Relaxed structures from a DFT study of an interstitial O2 molecule in amorphous In-Ga-Zn oxide (In:Ga:Zn = 2:1:1)

They can include metastable forms and reference structures, such as a clean host or a free molecule. Learned potentials proposed many of the starting structures, and made any amorphous part.

A periodic cell (Ga18In36O101Zn18, net moment 2 μB), relaxed in r2SCAN:
173
Lattice="12.9428 0 0 0 12.9428 0 0 0 12.9428" pbc="T T T"
O 8.733 11.62 0.029
O 9.153 4.008 0.131
O 1.82 2.659 0.192
O 7 8.881 0.159
In 12.357 9.296 0.523
O 2.422 12.529 0.453
O 10.07 0.973 0.622
O 9.997 8.697 0.699
Zn 5.494 10.074 0.726
In 3.618 1.34 0.825
O 12.224 2.969 0.878
In 1.404 6.32 0.896
Zn 7.014 7.123 0.857
Zn 8.493 9.924 0.932
In 4.951 4.916 1.109
O 3.666 9.514 1.26
O 11.199 11.264 1.284
O 6.068 11.758 1.407
Zn 2.629 11.181 1.795
Ga 0.888 2.893 1.926
Ga 8.732 4.561 1.886
Zn 9.388 12.356 1.924
In 7.077 2.049 2.021
O 10.744 5.199 2.029
O 12.429 7.721 1.969
O 0.83 10.309 2.025
O 5.49 6.858 2.058
In 10.813 2.093 2.168
O 6.745 4.199 2.223
O 8.304 6.389 2.203
In 10.295 7.261 2.232
O 0.979 4.735 2.264
O 5.065 1.728 2.392
Ga 12.391 11.534 2.633
O 2.376 2.03 2.712
O 8.992 2.927 2.768
O 3.729 4.732 2.777
O 2.279 7.084 2.783
O 8.447 10.617 2.823
O 7.812 0.299 2.923
In 4.15 8.193 2.981
O 0.341 0.078 3.147
Ga 6.76 11.566 3.09
Zn 12.125 4.693 3.329
In 0.943 8.656 3.255
O 10.562 0.362 3.405
O 5.496 9.831 3.438
O 3.115 12.116 3.42
O 12.422 2.737 3.459
Ga 2.113 5.345 3.615
In 6.452 5.831 3.675
Ga 2.025 0.571 3.8
In 4.232 3.031 3.804
O 11.685 10.497 3.962
O 10.141 7.781 4.279
In 9.643 10.06 4.503
In 8.863 0.913 4.649
O 0.182 5.759 4.602
O 2.824 9.234 4.568
O 5.051 7.171 4.694
In 12.148 0.968 4.805
In 4.17 10.968 4.829
O 6.071 12.083 4.772
O 10.349 4.316 4.945
Zn 6.2 8.72 4.941
O 2.615 4.431 5.12
O 5.454 4.41 5.052
O 0.267 8.605 5.133
Zn 11.745 7.323 5.199
O 7.289 2.25 5.252
O 7.848 5.608 5.263
O 1.3 1.346 5.388
O 4.081 1.761 5.43
Zn 5.835 0.947 5.51
O 7.958 9.158 5.467
O 8.84 11.918 5.617
Zn 8.745 7.329 5.689
Ga 12.489 10.338 5.734
O 10.435 1.662 5.817
Ga 7.06 3.977 5.912
O 10.415 4.798 6.054
O 12.606 12.184 6.062
In 4.147 5.79 6.184
Ga 2.104 8.654 6.248
Ga 0.674 5.681 6.414
O 2.204 6.78 6.427
O 10.82 9.827 6.362
O 5.407 9.902 6.353
O 3.098 11.917 6.369
In 2.487 2.785 6.482
In 7.172 11.007 6.653
Zn 1.377 12.697 6.672
O 12.146 6.716 6.997
O 0.842 9.804 7.133
Zn 10.201 11.486 7.051
O 5.937 12.886 7.376
O 0.897 4.184 7.513
O 5.345 6.931 7.512
Ga 9.974 1.635 7.585
O 3.678 4.202 7.635
O 8.862 7.539 7.643
O 6.863 4.323 7.737
Ga 4.074 12.751 7.678
Ga 5.029 8.767 7.821
O 3.223 8.96 7.781
O 2.68 1.15 7.93
Zn 12.612 8.342 7.931
O 8.173 1.768 8.033
O 8.663 10.755 8.217
O 10.429 12.927 8.211
O 10.43 3.233 8.298
In 7.221 6.424 8.342
Zn 5.211 3.626 8.659
Ga 6.821 0.837 8.83
Zn 2.274 4.836 8.845
Zn 10.554 6.5 8.792
Ga 9.146 9.053 8.755
O 6.456 9.205 8.835
O 12.935 1.652 8.927
Zn 8.538 3.604 8.876
O 10.949 8.577 8.991
In 2.103 10.291 8.974
O 3.887 11.54 9.004
In 12.224 3.709 9.175
O 0.4 11.506 9.345
O 5.415 1.848 9.414
O 8.945 5.49 9.358
Ga 1.754 1.482 9.501
O 12.17 5.745 9.578
O 0.823 8.577 9.597
In 11.873 0.039 9.703
Zn 9.054 12.123 9.786
O 1.547 3.191 10.303
O 6.654 6.735 10.311
In 12.215 9.883 10.299
O 7.295 12.743 10.264
O 2.424 5.9 10.371
O 4.676 4.229 10.487
O 10.658 11.221 10.524
O 8.711 8.816 10.61
O 7.749 3.308 10.725
O 2.329 0.408 10.82
O 10.051 0.726 10.791
In 0.503 6.859 10.827
In 6.537 8.996 10.898
In 4.138 12.106 10.955
In 4.722 6.231 11.075
O 11.352 3.346 11.193
O 4.523 8.246 11.222
O 2.536 10.694 11.182
In 8.037 5.345 11.343
In 5.842 2.512 11.438
O 11.742 8.275 11.648
O 5.647 10.808 11.74
O 12.698 0.354 11.759
In 2.812 4.06 11.76
Ga 9.919 8.099 11.815
Ga 1.3 12.116 11.903
In 9.223 2.191 11.95
In 0.082 2.369 11.971
O 9.715 6.326 12.129
O 12.939 10.771 12.139
O 4.957 0.624 12.152
In 2.982 9.015 12.266
O 0.183 5.431 12.404
In 10.787 12.264 12.395
In 6.882 12.485 12.458
O 6.342 5.663 12.626
O 1.261 8.036 12.663
In 11.156 4.829 12.758
O 7.315 1.644 12.892
O 4.461 3.168 12.928
O 3.313 5.779 12.924

A periodic cell (Ga18In36O101Zn18, net moment 2 μB), relaxed in HSE06:
173
Lattice="12.9428 0 0 0 12.9428 0 0 0 12.9428" pbc="T T T"
O 8.722 11.638 0.042
O 9.176 4.001 0.12
O 1.821 2.663 0.16
O 6.993 8.887 0.174
O 2.44 12.527 0.442
In 12.361 9.29 0.525
O 10.065 0.982 0.637
O 9.966 8.674 0.71
Zn 5.49 10.082 0.738
In 3.626 1.339 0.81
O 12.232 2.951 0.871
In 1.446 6.294 0.869
Zn 7.003 7.124 0.865
Zn 8.492 9.937 0.941
In 4.961 4.897 1.104
O 3.662 9.512 1.263
O 11.205 11.261 1.27
O 6.079 11.764 1.413
Zn 2.622 11.183 1.796
Ga 0.892 2.893 1.903
Ga 8.74 4.569 1.865
Zn 9.382 12.377 1.936
In 7.079 2.057 2.019
O 10.754 5.216 2.009
O 12.405 7.762 1.988
O 0.827 10.305 2.041
O 5.482 6.841 2.063
In 10.812 2.109 2.168
O 6.746 4.199 2.213
O 0.999 4.732 2.241
O 8.311 6.382 2.197
In 10.293 7.264 2.244
O 5.066 1.747 2.374
Ga 12.384 11.521 2.63
O 2.372 2.018 2.674
O 8.993 2.944 2.744
O 3.73 4.715 2.76
O 2.288 7.079 2.761
O 8.45 10.644 2.836
O 7.805 0.327 2.944
In 4.157 8.186 2.984
O 0.321 0.075 3.134
Ga 6.77 11.591 3.093
In 0.961 8.64 3.238
Zn 12.149 4.7 3.297
O 10.548 0.399 3.411
O 12.419 2.742 3.444
O 5.48 9.829 3.437
O 3.097 12.117 3.425
Ga 2.118 5.343 3.603
In 6.451 5.82 3.667
Ga 2.004 0.574 3.766
In 4.235 3.032 3.791
O 11.649 10.537 3.973
O 10.144 7.785 4.283
In 9.64 10.067 4.512
O 0.205 5.764 4.58
O 2.841 9.226 4.567
In 8.868 0.916 4.667
O 5.065 7.164 4.684
In 12.149 0.971 4.792
In 4.17 10.967 4.814
O 6.063 12.082 4.769
Zn 6.189 8.734 4.943
O 10.335 4.311 4.976
O 5.457 4.414 5.038
O 2.626 4.444 5.11
O 0.275 8.648 5.102
O 7.84 5.612 5.249
Zn 11.77 7.349 5.186
O 7.304 2.251 5.272
O 1.31 1.368 5.355
O 4.095 1.793 5.424
Zn 5.837 0.951 5.517
O 7.957 9.171 5.451
O 8.826 11.926 5.629
Zn 8.738 7.34 5.694
Ga 12.488 10.357 5.728
O 10.447 1.629 5.838
Ga 7.057 3.985 5.904
O 12.644 12.196 6.034
O 10.405 4.78 6.07
In 4.153 5.797 6.174
Ga 2.105 8.664 6.245
O 3.123 11.924 6.349
Ga 0.694 5.69 6.396
O 2.219 6.792 6.403
O 10.829 9.843 6.364
O 5.416 9.909 6.365
In 2.499 2.799 6.464
In 7.171 11.008 6.642
Zn 1.411 12.726 6.625
O 12.18 6.728 6.971
O 0.835 9.794 7.132
Zn 10.172 11.477 7.072
O 5.931 12.887 7.387
O 0.905 4.187 7.492
O 5.345 6.939 7.496
Ga 9.986 1.618 7.605
O 3.684 4.209 7.621
O 6.867 4.326 7.727
O 8.805 7.551 7.652
Ga 4.072 12.739 7.678
Ga 5.021 8.77 7.826
O 3.216 8.973 7.785
O 2.675 1.151 7.911
Zn 12.586 8.347 7.935
O 8.187 1.751 8.05
O 8.638 10.743 8.223
O 10.441 12.913 8.238
O 10.439 3.212 8.317
In 7.2 6.415 8.347
Zn 5.212 3.633 8.656
Ga 6.823 0.834 8.836
Zn 2.276 4.811 8.849
Ga 9.11 9.042 8.774
Zn 8.542 3.594 8.882
Zn 10.54 6.501 8.864
O 6.416 9.199 8.877
O 12.932 1.647 8.975
O 10.917 8.565 9.006
In 2.079 10.279 8.98
O 3.847 11.554 9.011
In 12.226 3.705 9.174
O 5.432 1.859 9.418
O 8.927 5.486 9.356
O 0.379 11.477 9.368
Ga 1.763 1.474 9.492
O 12.185 5.739 9.566
O 0.796 8.572 9.607
In 11.88 0.026 9.726
Zn 9.063 12.129 9.802
O 1.595 3.183 10.276
O 6.638 6.715 10.309
In 12.2 9.874 10.323
O 7.306 12.754 10.274
O 2.421 5.892 10.374
O 4.683 4.234 10.489
O 8.691 8.809 10.63
O 10.662 11.227 10.558
O 7.75 3.307 10.743
O 2.315 0.386 10.807
O 10.063 0.739 10.818
In 0.512 6.85 10.822
In 6.519 8.991 10.922
In 4.126 12.093 10.959
In 4.724 6.222 11.092
O 11.406 3.359 11.188
O 2.545 10.676 11.181
In 8.026 5.343 11.333
O 4.532 8.222 11.29
In 5.845 2.502 11.432
In 2.833 4.038 11.739
O 11.726 8.284 11.666
O 5.64 10.814 11.744
O 12.697 0.336 11.777
Ga 9.905 8.093 11.833
Ga 1.301 12.102 11.904
In 9.198 2.178 11.971
In 0.085 2.346 11.967
O 4.953 0.617 12.135
O 9.717 6.31 12.086
O 0.028 10.741 12.147
In 2.977 9.016 12.278
O 0.165 5.466 12.413
In 10.771 12.279 12.411
In 6.871 12.481 12.458
O 6.349 5.659 12.629
In 11.16 4.83 12.741
O 1.276 8.017 12.669
O 7.302 1.637 12.898
O 4.471 3.155 12.913
O 3.327 5.74 12.914

A periodic cell (Ga18In36O101Zn18, charge -1, net moment 1 μB), relaxed in r2SCAN:
173
Lattice="12.9428 0 0 0 12.9428 0 0 0 12.9428" pbc="T T T"
O 8.73 11.613 0.033
O 9.133 4.011 0.114
O 7.005 8.871 0.146
O 1.81 2.673 0.207
In 12.362 9.288 0.524
O 2.413 12.532 0.472
O 10.054 0.967 0.622
O 10.001 8.694 0.689
Zn 5.495 10.058 0.715
In 3.595 1.355 0.829
Zn 7.011 7.112 0.849
O 12.206 2.95 0.877
In 1.37 6.31 0.929
Zn 8.494 9.912 0.933
In 4.927 4.925 1.111
O 3.666 9.509 1.249
O 11.206 11.255 1.28
O 6.061 11.744 1.403
Zn 2.626 11.167 1.8
Ga 8.747 4.567 1.883
Zn 9.376 12.351 1.928
In 7.059 2.059 2.021
Ga 0.853 2.916 1.953
O 10.732 5.189 2
O 5.473 6.868 2.043
O 12.431 7.704 1.951
O 0.833 10.285 2.034
In 10.8 2.084 2.171
O 6.73 4.206 2.208
O 8.292 6.389 2.2
In 10.297 7.25 2.224
O 0.918 4.74 2.288
O 5.044 1.74 2.391
Ga 12.396 11.516 2.633
O 2.352 2.03 2.717
O 8.975 2.918 2.746
O 3.686 4.747 2.769
O 2.25 7.086 2.803
O 8.436 10.617 2.821
O 7.793 0.301 2.918
In 4.118 8.183 2.982
Ga 6.75 11.563 3.088
O 0.345 0.051 3.159
In 0.893 8.637 3.288
O 10.548 0.343 3.396
O 5.481 9.811 3.438
O 3.113 12.108 3.424
O 12.418 2.691 3.461
Zn 11.961 4.622 3.544
Ga 2.036 5.335 3.654
In 6.42 5.828 3.658
Ga 2.026 0.567 3.805
In 4.189 3.045 3.805
O 11.694 10.48 3.96
O 10.147 7.875 4.225
In 9.632 10.032 4.501
In 8.854 0.908 4.647
O 0.262 5.716 4.64
O 2.796 9.239 4.576
O 5.022 7.168 4.688
In 12.144 0.942 4.803
In 4.167 10.955 4.832
O 6.058 12.073 4.765
O 10.367 4.549 4.857
Zn 6.208 8.695 4.935
O 5.446 4.381 5.038
O 2.649 4.378 5.111
O 7.284 2.239 5.248
Zn 11.698 7.212 5.25
O 0.221 8.545 5.168
O 7.741 5.653 5.276
O 1.295 1.318 5.403
O 4.066 1.732 5.416
Zn 5.826 0.939 5.495
O 7.956 9.12 5.491
O 8.821 11.907 5.612
O 10.441 5.562 5.708
Zn 8.817 7.258 5.665
Ga 12.471 10.302 5.733
O 10.435 1.631 5.807
Ga 7.076 3.977 5.889
O 12.587 12.158 6.066
In 4.169 5.766 6.176
Ga 2.112 8.638 6.253
O 5.4 9.886 6.342
O 2.246 6.766 6.431
O 10.8 9.837 6.37
O 3.103 11.908 6.382
In 2.488 2.767 6.489
Ga 0.699 5.688 6.462
In 7.178 10.966 6.669
Zn 1.368 12.648 6.656
Zn 10.203 11.514 7.032
O 12.245 6.747 7.109
O 0.869 9.823 7.118
O 5.944 12.881 7.374
O 0.918 4.173 7.538
O 5.364 6.922 7.511
Ga 9.987 1.651 7.572
O 3.696 4.189 7.636
O 8.914 7.541 7.645
O 6.876 4.316 7.721
Ga 4.081 12.761 7.679
Ga 5.031 8.752 7.814
O 3.226 8.952 7.791
O 2.698 1.156 7.947
O 8.186 1.767 8.035
Zn 12.673 8.386 7.963
O 8.681 10.757 8.225
O 10.435 12.94 8.212
O 10.445 3.25 8.273
In 7.257 6.42 8.315
Zn 5.236 3.625 8.656
Zn 10.591 6.475 8.69
Ga 9.203 9.058 8.744
Ga 6.831 0.836 8.825
O 6.445 9.241 8.821
O 0 1.65 8.939
Zn 8.553 3.611 8.86
Zn 2.306 4.817 8.857
O 10.997 8.61 8.993
In 2.125 10.3 8.982
O 3.896 11.551 9.008
In 12.225 3.708 9.183
O 8.959 5.488 9.347
O 0.413 11.511 9.345
O 5.423 1.843 9.414
Ga 1.762 1.482 9.51
O 12.14 5.729 9.631
O 0.865 8.597 9.636
In 11.876 0.039 9.706
Zn 9.061 12.126 9.781
O 1.554 3.187 10.316
O 6.666 6.742 10.288
In 12.232 9.891 10.313
O 7.3 12.744 10.264
O 2.426 5.903 10.368
O 4.672 4.229 10.478
O 10.67 11.228 10.533
O 8.729 8.82 10.596
O 7.743 3.307 10.712
O 2.334 0.406 10.83
O 10.05 0.725 10.794
In 0.5 6.852 10.834
In 6.552 8.996 10.88
In 4.148 12.105 10.961
In 4.737 6.229 11.068
O 11.345 3.331 11.2
O 4.533 8.246 11.215
O 2.554 10.693 11.195
In 8.043 5.344 11.329
In 5.835 2.516 11.438
O 11.751 8.272 11.648
O 5.663 10.807 11.733
O 12.7 0.347 11.764
In 2.795 4.082 11.774
Ga 9.926 8.093 11.805
In 9.218 2.196 11.946
Ga 1.308 12.116 11.914
In 0.082 2.366 11.981
O 9.712 6.326 12.132
O 0.018 10.764 12.148
O 4.951 0.626 12.161
In 2.977 8.989 12.259
O 0.194 5.407 12.402
In 10.782 12.268 12.401
In 6.882 12.487 12.462
O 6.331 5.66 12.611
O 1.257 8.019 12.668
In 11.157 4.823 12.769
O 7.307 1.645 12.889
O 4.45 3.175 12.921
O 3.301 5.8 12.927

A periodic cell (Ga18In36O101Zn18, charge -1, net moment 1 μB), relaxed in HSE06:
173
Lattice="12.9428 0 0 0 12.9428 0 0 0 12.9428" pbc="T T T"
O 8.719 11.63 0.045
O 9.157 4 0.107
O 1.808 2.676 0.177
O 6.998 8.877 0.162
In 12.369 9.279 0.524
O 2.428 12.529 0.461
O 10.048 0.975 0.633
O 9.975 8.674 0.7
Zn 5.491 10.066 0.729
In 3.601 1.355 0.814
O 12.211 2.934 0.869
In 1.402 6.286 0.908
Zn 7 7.112 0.859
Zn 8.495 9.924 0.941
In 4.934 4.906 1.107
O 3.662 9.506 1.252
O 11.213 11.253 1.263
O 6.072 11.748 1.41
Zn 2.618 11.167 1.802
Ga 0.854 2.918 1.932
Ga 8.758 4.574 1.866
Zn 9.369 12.37 1.939
In 7.059 2.068 2.016
O 10.739 5.202 1.987
O 12.414 7.734 1.963
O 5.466 6.851 2.051
O 0.828 10.277 2.052
In 10.796 2.1 2.167
O 6.729 4.205 2.199
O 8.3 6.382 2.191
In 10.296 7.251 2.235
O 0.935 4.738 2.273
O 5.044 1.76 2.373
Ga 12.39 11.503 2.627
O 2.348 2.021 2.68
O 8.973 2.932 2.724
O 3.689 4.73 2.757
O 2.26 7.081 2.784
O 8.44 10.642 2.834
O 7.786 0.329 2.937
In 4.125 8.175 2.986
O 0.327 0.048 3.143
Ga 6.763 11.59 3.091
In 0.908 8.617 3.274
O 10.534 0.38 3.399
O 12.416 2.691 3.443
O 5.463 9.807 3.442
O 3.095 12.107 3.429
Zn 11.981 4.625 3.531
Ga 2.045 5.333 3.643
In 6.417 5.814 3.651
Ga 2.006 0.57 3.77
In 4.195 3.046 3.796
O 11.658 10.522 3.969
O 10.144 7.882 4.226
In 9.632 10.034 4.508
O 0.281 5.725 4.626
O 2.809 9.23 4.579
In 8.859 0.916 4.66
O 5.035 7.158 4.679
In 12.145 0.943 4.788
In 4.167 10.953 4.818
O 6.051 12.073 4.762
O 10.401 4.551 4.866
Zn 6.195 8.706 4.939
O 5.451 4.385 5.03
O 2.659 4.391 5.103
O 0.222 8.584 5.138
O 7.747 5.647 5.248
Zn 11.71 7.233 5.247
O 7.3 2.241 5.27
O 1.306 1.342 5.368
O 4.082 1.764 5.413
Zn 5.83 0.944 5.505
O 7.954 9.135 5.476
O 8.809 11.919 5.621
O 10.457 5.558 5.689
Zn 8.802 7.265 5.668
Ga 12.473 10.322 5.724
O 10.448 1.594 5.827
Ga 7.077 3.987 5.882
O 12.629 12.17 6.036
In 4.173 5.773 6.169
Ga 2.115 8.647 6.255
O 2.258 6.777 6.416
O 5.411 9.895 6.358
O 10.81 9.855 6.371
O 3.129 11.914 6.362
In 2.501 2.78 6.473
Ga 0.714 5.698 6.45
In 7.181 10.97 6.648
Zn 1.404 12.682 6.613
Zn 10.174 11.507 7.05
O 12.269 6.761 7.088
O 0.865 9.814 7.118
O 5.936 12.886 7.385
O 0.924 4.176 7.519
O 5.368 6.93 7.494
Ga 9.997 1.637 7.588
O 3.701 4.196 7.624
O 6.882 4.323 7.713
O 8.863 7.55 7.652
Ga 4.078 12.748 7.68
Ga 5.026 8.754 7.821
O 3.223 8.964 7.798
O 2.686 1.152 7.926
Zn 12.645 8.398 7.965
O 8.2 1.754 8.054
O 8.653 10.746 8.227
O 10.446 12.928 8.237
O 10.453 3.236 8.282
In 7.238 6.416 8.328
Zn 5.237 3.636 8.654
Zn 10.581 6.482 8.737
Ga 6.831 0.836 8.831
Ga 9.164 9.049 8.763
Zn 8.558 3.607 8.863
Zn 2.304 4.793 8.862
O 6.412 9.22 8.867
O 12.937 1.648 8.987
O 10.963 8.601 9.006
In 2.101 10.288 8.991
O 3.857 11.563 9.017
In 12.225 3.706 9.181
O 8.946 5.489 9.347
O 5.439 1.858 9.417
O 0.391 11.481 9.366
Ga 1.768 1.472 9.502
O 12.16 5.725 9.61
O 0.836 8.591 9.643
In 11.882 0.026 9.728
Zn 9.069 12.133 9.793
O 1.601 3.178 10.29
O 6.653 6.72 10.293
In 12.215 9.882 10.335
O 7.31 12.756 10.273
O 2.421 5.893 10.374
O 4.678 4.235 10.482
O 8.71 8.81 10.616
O 10.672 11.234 10.563
O 7.745 3.308 10.729
O 2.319 0.383 10.818
O 10.06 0.739 10.818
In 0.508 6.842 10.828
In 6.535 8.987 10.908
In 4.135 12.091 10.967
In 4.741 6.218 11.09
O 11.397 3.344 11.193
O 2.562 10.674 11.196
In 8.037 5.341 11.323
O 4.54 8.22 11.282
In 5.837 2.508 11.431
O 11.735 8.279 11.663
O 5.656 10.812 11.738
O 12.698 0.331 11.781
In 2.813 4.061 11.755
Ga 9.914 8.084 11.823
Ga 1.308 12.103 11.916
In 9.193 2.182 11.964
In 0.083 2.345 11.976
O 4.946 0.619 12.144
O 9.712 6.309 12.103
O 0.047 10.734 12.155
In 2.972 8.99 12.272
O 0.172 5.442 12.41
In 10.765 12.282 12.415
In 6.871 12.482 12.461
O 6.336 5.654 12.616
O 1.272 8 12.672
In 11.161 4.821 12.757
O 7.293 1.638 12.893
O 4.457 3.163 12.906
O 3.307 5.759 12.922

A periodic cell (Ga18In36O101Zn18, charge -2), relaxed in r2SCAN:
173
Lattice="12.9428 0 0 0 12.9428 0 0 0 12.9428" pbc="T T T"
O 7.062 8.884 0.119
O 9.225 4.021 0.179
O 1.917 2.732 0.326
In 12.457 9.323 0.511
O 2.479 12.552 0.518
O 10.197 0.982 0.637
O 10.031 8.714 0.68
Zn 5.537 10.068 0.691
Zn 7.055 7.135 0.847
In 3.652 1.371 0.851
Zn 8.533 9.943 0.892
O 12.321 3.019 1.004
In 1.475 6.28 0.962
In 4.977 4.925 1.143
O 3.732 9.547 1.24
O 11.329 11.28 1.281
O 6.148 11.75 1.364
Ga 8.82 4.536 1.946
Zn 2.737 11.21 1.877
Zn 9.43 12.373 1.895
O 5.533 6.876 2.017
O 12.445 7.759 1.968
O 0.921 10.331 1.986
In 7.11 2.047 2.053
Ga 1.004 2.941 2.098
O 10.784 5.204 2.105
In 10.907 2.055 2.237
O 6.844 4.203 2.22
O 8.351 6.381 2.212
In 10.337 7.29 2.217
O 5.091 1.791 2.408
O 1.082 4.79 2.463
O 2.309 7.168 2.68
Ga 12.505 11.543 2.672
O 2.408 1.925 2.804
O 9.065 2.874 2.799
O 8.491 10.624 2.785
O 7.85 0.274 2.9
O 3.87 4.865 2.904
In 4.186 8.168 3.031
Ga 6.761 11.529 3.075
In 0.983 8.701 3.26
O 10.629 0.281 3.417
Zn 12.165 4.634 3.396
O 5.534 9.845 3.39
O 0.482 12.935 3.359
O 3.225 12.115 3.505
O 12.475 2.688 3.552
In 6.584 5.833 3.638
In 4.142 3.033 3.844
Ga 2.256 5.489 3.866
O 11.83 10.38 3.929
Ga 2.199 0.567 4.115
O 10.139 7.899 4.208
In 9.722 10.163 4.446
O 2.808 9.243 4.531
In 8.903 0.889 4.637
O 5.368 7.231 4.654
O 12.93 5.65 4.798
O 6.109 12 4.775
In 12.202 0.894 4.888
O 2.495 3.957 4.914
Zn 6.372 8.832 4.854
In 4.131 10.9 4.932
O 5.631 4.363 5.044
Zn 11.675 7.211 5.112
O 0.276 8.387 5.127
O 7.218 2.031 5.229
O 3.928 1.545 5.33
O 8.517 4.771 5.285
O 2.762 6.645 5.298
Zn 5.717 0.827 5.41
O 7.835 6.103 5.431
O 8.046 9.333 5.509
O 8.918 11.96 5.637
O 1.239 1.149 5.688
O 10.465 1.727 5.779
Ga 12.499 10.139 5.761
Zn 9.027 7.657 5.86
Ga 7.134 3.698 5.983
In 4.465 5.806 6.109
O 12.356 12.024 6.129
Ga 2.071 8.245 6.181
O 10.769 9.745 6.313
O 5.459 9.908 6.33
O 2.956 11.911 6.457
In 2.355 2.786 6.578
Ga 0.154 5.529 6.632
In 7.239 11.029 6.713
O 11.522 6.513 6.949
Zn 10.373 11.547 6.984
Zn 1.09 12.379 7.024
O 0.88 9.669 7.074
O 1.267 6.837 7.406
O 5.912 12.908 7.376
Ga 10.051 1.71 7.557
O 0.798 4.086 7.586
O 3.649 4.394 7.553
O 5.444 6.954 7.554
O 6.825 4.289 7.736
O 3.261 8.776 7.657
Ga 4.016 12.815 7.661
O 8.879 7.647 7.776
Ga 5.08 8.782 7.78
O 8.218 1.82 7.963
Zn 12.762 8.086 7.994
O 2.963 1.401 8.106
O 10.481 0.059 8.212
O 8.792 10.812 8.237
In 7.296 6.383 8.308
O 10.514 3.253 8.375
Zn 2.27 5.474 8.508
Zn 5.085 3.671 8.644
Zn 10.552 6.382 8.673
Ga 6.847 0.887 8.776
Ga 9.344 9.139 8.794
O 6.411 9.388 8.829
In 2.215 10.212 8.83
O 0.107 1.631 8.872
Zn 8.568 3.582 8.898
O 11.138 8.654 8.958
O 3.926 11.528 8.958
O 0.602 11.68 8.98
In 12.33 3.686 9.301
O 8.959 5.462 9.344
O 5.517 1.944 9.426
Ga 1.83 1.51 9.558
O 12.221 5.778 9.59
In 11.967 0.078 9.682
O 0.974 8.655 9.704
Zn 9.147 12.214 9.726
In 12.34 9.909 10.247
O 7.374 12.818 10.219
O 6.729 6.787 10.296
O 2.44 5.905 10.351
O 1.441 3.122 10.491
O 4.718 4.269 10.495
O 10.824 11.283 10.455
O 8.82 8.88 10.615
O 10.131 0.734 10.819
O 7.838 3.324 10.768
O 2.43 0.421 10.858
In 0.55 6.875 10.881
In 6.606 9.016 10.853
In 4.227 12.102 10.907
In 4.797 6.259 11.102
O 4.576 8.269 11.241
O 2.616 10.725 11.178
O 11.407 3.319 11.296
In 5.913 2.534 11.45
In 8.093 5.367 11.352
O 11.811 8.323 11.639
In 2.847 4.096 11.698
O 5.75 10.834 11.702
O 12.799 0.362 11.751
Ga 9.996 8.111 11.814
In 9.316 2.21 11.987
Ga 1.426 12.135 11.952
O 5.022 0.631 12.139
In 0.167 2.364 12.126
O 9.789 6.331 12.117
O 0.096 10.794 12.078
In 3.003 9.034 12.269
In 10.891 12.27 12.385
In 6.955 12.509 12.428
O 0.224 5.442 12.465
O 6.393 5.658 12.622
O 1.311 8.014 12.689
In 11.214 4.83 12.83
O 7.396 1.649 12.917
O 4.527 3.187 12.922
O 3.361 5.766 12.915
O 8.828 11.642 12.94
